Relaxed surfaces of NiLi2N (P-3m1)

Miller indices refer to the conventional cell with roughly a = 3.7 Å, c = 3.6 Å. A slab's termination, or an adsorbate's site, needn't be the most stable one. Unless it was free, the lattice is the bulk crystal's, which may come from another functional.

A (10-10) slab (32 Li, 16 N and 16 Ni atoms), relaxed in r2SCAN:
64
Lattice="5.1018 0 0 0.7043 10.2548 0 0 0 25.9818" pbc="T T F"
Li 4.997 0.093 7.044
Li 2.631 2.663 7.044
Li 5.349 5.22 7.044
Li 2.983 7.79 7.044
Ni 5.269 2.557 8.032
Ni 2.898 5.114 8.028
Ni 5.621 7.684 8.032
Ni 3.25 10.242 8.028
N 1.359 1.269 8.089
N 4.083 3.835 8.083
N 1.711 6.397 8.089
N 4.435 8.962 8.083
Li 3.032 2.205 9.239
Li 0.649 4.771 9.24
Li 3.384 7.333 9.239
Li 1.001 9.898 9.24
Li 0.995 1.641 10.248
Li 3.715 4.211 10.248
Li 1.347 6.769 10.248
Li 4.067 9.339 10.248
Ni 3.865 1.283 11.396
N 2.68 2.56 11.38
Ni 1.496 3.837 11.395
N 5.406 5.124 11.378
Ni 4.218 6.41 11.396
N 3.032 7.688 11.38
Ni 1.848 8.964 11.395
N 5.758 10.252 11.378
Li 1.556 1.011 12.421
Li 4.277 3.579 12.419
Li 1.908 6.138 12.421
Li 4.63 8.707 12.419
Li 4.801 0.255 13.562
Li 2.421 2.824 13.561
Li 5.153 5.383 13.562
Li 2.773 7.951 13.561
N 1.297 1.274 14.602
Ni 5.213 2.552 14.585
N 4.025 3.838 14.604
Ni 2.833 5.125 14.587
N 1.649 6.402 14.602
Ni 5.565 7.679 14.585
N 4.377 8.965 14.604
Ni 3.185 10.252 14.587
Li 2.982 2.193 15.734
Li 0.614 4.751 15.734
Li 3.334 7.321 15.734
Li 0.966 9.878 15.734
Li 0.945 1.629 16.743
Li 3.68 4.191 16.742
Li 1.297 6.756 16.743
Li 4.032 9.319 16.742
N 4.995 0 17.899
Ni 3.81 1.278 17.95
N 2.618 2.565 17.893
N 5.347 5.127 17.899
Ni 4.162 6.405 17.95
N 2.97 7.693 17.893
Ni 1.431 3.847 17.953
Ni 1.783 8.975 17.953
Li 1.346 1.172 18.937
Li 4.081 3.741 18.938
Li 1.698 6.299 18.937
Li 4.434 8.869 18.938

A (21-30) slab (72 Li, 36 N and 36 Ni atoms, net moment 0.1 μB), relaxed in r2SCAN with the first 48 atoms held:
144
Lattice="10.5159 0 0 4.7555 13.1446 0 0 0 24.7261" pbc="T T F"
Li 4.656 2.516 10.722
Li 5.843 5.796 10.722
Li 7.034 9.089 10.722
Li 8.221 12.368 10.722
N 6.51 1.42 11.132
Ni 7.108 3.068 11.133
N 7.699 4.706 11.132
Ni 8.291 6.344 11.132
N 8.888 7.992 11.132
Ni 9.485 9.64 11.133
N 10.077 11.278 11.132
Ni 10.668 12.917 11.132
Li 8.365 0.323 11.542
Li 9.555 3.616 11.542
Li 10.742 6.896 11.542
Li 11.933 10.189 11.542
Li 10.65 0.407 11.953
Li 11.837 3.686 11.953
Li 13.027 6.979 11.953
Li 14.215 10.258 11.953
Ni 2.586 0.958 12.363
N 3.177 2.596 12.363
Ni 3.768 4.235 12.363
N 4.366 5.882 12.363
Ni 4.963 7.53 12.363
N 5.555 9.169 12.363
Ni 6.146 10.807 12.363
N 6.744 12.455 12.363
Li 5.033 1.507 12.773
Li 6.22 4.786 12.773
Li 7.411 8.079 12.773
Li 8.598 11.358 12.773
Li 7.315 1.576 13.184
Li 8.505 4.869 13.184
Li 9.693 8.148 13.184
Li 10.883 11.442 13.184
N 9.171 0.487 13.594
Ni 9.762 2.125 13.594
N 10.36 3.773 13.594
Ni 10.957 5.42 13.594
N 11.549 7.059 13.594
Ni 12.14 8.697 13.594
N 12.737 10.345 13.594
Ni 13.335 11.993 13.594
Li 1.698 2.676 14.004
Li 2.889 5.969 14.004
Li 4.076 9.249 14.004
Li 5.266 12.542 14.004
Li 5.127 1.924 7.046
Li 6.325 5.207 7.044
Li 7.505 8.496 7.046
Li 8.703 11.78 7.044
Ni 7.566 2.808 7.55
N 6.973 1.166 7.568
N 8.16 4.452 7.566
Ni 8.751 6.093 7.551
N 9.351 7.738 7.568
Ni 9.944 9.381 7.55
N 10.538 11.024 7.566
Ni 11.129 12.665 7.551
Li 8.772 0.325 7.667
Li 9.957 3.619 7.66
Li 11.149 6.897 7.667
Li 12.334 10.192 7.66
Li 2.123 3.129 8.208
Li 3.312 6.426 8.214
Li 4.501 9.701 8.208
Li 5.69 12.998 8.214
Ni 3.285 0.678 8.642
Ni 4.467 3.957 8.641
Ni 5.662 7.251 8.642
Ni 6.845 10.53 8.641
N 3.887 2.313 8.701
N 5.075 5.596 8.707
N 6.265 8.885 8.701
N 7.453 12.168 8.707
Li 5.699 1.331 9.154
Li 6.89 4.617 9.153
Li 8.077 7.903 9.154
Li 9.268 11.189 9.153
Li 7.961 1.317 9.517
Li 9.15 4.604 9.516
Li 10.339 7.889 9.517
Li 11.528 11.176 9.516
N 9.857 0.211 9.643
Ni 10.457 1.848 9.597
N 11.046 3.497 9.647
Ni 11.653 5.14 9.598
N 12.235 6.783 9.643
Ni 12.835 8.42 9.597
N 13.424 10.07 9.647
Ni 14.031 11.712 9.598
Li 2.358 2.371 10.312
Li 3.549 5.666 10.315
Li 4.736 8.944 10.312
Li 5.927 12.238 10.315
Li 3.996 2.821 14.415
Li 5.183 6.099 14.411
Li 6.374 9.394 14.414
Li 7.561 12.671 14.411
Ni 5.217 0.052 15.128
N 5.824 1.695 15.08
Ni 6.413 3.344 15.129
N 7.013 4.982 15.083
Ni 7.595 6.625 15.128
N 8.202 8.267 15.079
Ni 8.79 9.917 15.129
N 9.391 11.554 15.083
Li 7.719 0.588 15.21
Li 8.909 3.876 15.209
Li 10.097 7.161 15.21
Li 11.287 10.448 15.209
Li 9.979 0.576 15.573
Li 11.171 3.862 15.572
Li 12.357 7.148 15.573
Li 13.549 10.434 15.572
N 2.467 2.88 16.025
N 3.656 6.169 16.019
N 4.845 9.452 16.025
N 6.034 12.742 16.019
Ni 1.887 1.235 16.085
Ni 3.069 4.514 16.084
Ni 4.265 7.808 16.085
Ni 5.447 11.087 16.084
Li 4.231 2.064 16.518
Li 5.42 5.339 16.512
Li 6.609 8.636 16.518
Li 7.798 11.912 16.512
Li 6.913 1.573 17.066
Li 8.098 4.867 17.059
Li 9.291 8.146 17.066
Li 10.476 11.44 17.059
N 8.71 0.741 17.16
Ni 9.304 2.384 17.176
N 9.897 4.027 17.158
Ni 10.496 5.672 17.175
N 11.087 7.313 17.16
Ni 11.681 8.957 17.176
N 12.275 10.599 17.158
Ni 12.874 12.245 17.175
Li 1.227 3.269 17.68
Li 2.407 6.558 17.682
Li 3.605 9.841 17.68
Li 4.785 13.13 17.682
